Relaxed point defects in Zr6C5 (C2/m)

Each is one defect in a periodic cell, named by the atoms that it adds and removes. Nearby atoms may have rearranged, and its site needn't be the most stable one. Unless it was free, the lattice is the bulk crystal's, which may come from another functional.

One C vacancy (C24Zr30), relaxed in r2SCAN:
54
Lattice="-7.7243 0 5.4513 -6.7404 -5.0006 -5.4518 -13.4807 -20.0025 -10.9036" pbc="T T T"
Zr -19.223 -23.262 -15.063
C -18.331 -21.686 -13.629
Zr -23.157 -23.262 -12.197
Zr -20.151 -21.685 -12.195
Zr -17.421 -20.002 -12.21
C -25.052 -23.312 -10.904
C -22.153 -21.699 -10.918
C -19.272 -20.019 -10.912
C -13.486 -19.999 -10.899
C -16.37 -18.313 -10.896
C -13.487 -16.698 -10.89
Zr -24.128 -21.727 -9.552
Zr -21.115 -19.993 -9.598
Zr -18.345 -18.264 -9.565
Zr -15.49 -16.685 -9.612
Zr -12.431 -15.007 -9.603
C -20.23 -18.338 -8.18
C -17.309 -16.685 -8.179
C -11.556 -13.331 -8.173
Zr -22.116 -18.26 -6.784
Zr -19.236 -16.726 -6.805
Zr -16.469 -15.007 -6.752
Zr -13.447 -13.267 -6.796
Zr -10.552 -11.749 -6.804
C -18.312 -14.995 -5.452
C -15.414 -13.322 -5.453
C -12.539 -11.666 -5.456
C -6.745 -8.321 -5.45
C -9.628 -10.017 -5.443
Zr -17.4 -13.261 -4.118
Zr -14.509 -11.75 -4.105
Zr -11.478 -10 -4.145
Zr -8.713 -8.266 -4.108
Zr -5.83 -6.734 -4.109
C -16.391 -11.671 -2.726
C -10.603 -8.33 -2.731
C -7.71 -6.629 -2.726
Zr -15.509 -9.992 -1.306
Zr -12.483 -8.261 -1.335
Zr -9.589 -6.734 -1.343
Zr -3.815 -3.262 -1.339
Zr -6.801 -5.058 -1.245
C -11.572 -6.679 0
C -8.673 -4.997 -0.005
C -5.789 -3.311 -0.008
C -2.88 -1.665 0.003
Zr -1.878 -0.057 1.245
Zr -10.521 -5.008 1.307
Zr -7.768 -3.258 1.331
Zr -4.867 -1.747 1.352
C -9.653 -3.336 2.728
C -6.752 -1.669 2.725
Zr -8.635 -1.748 4.104
Zr -5.882 -0.007 4.144
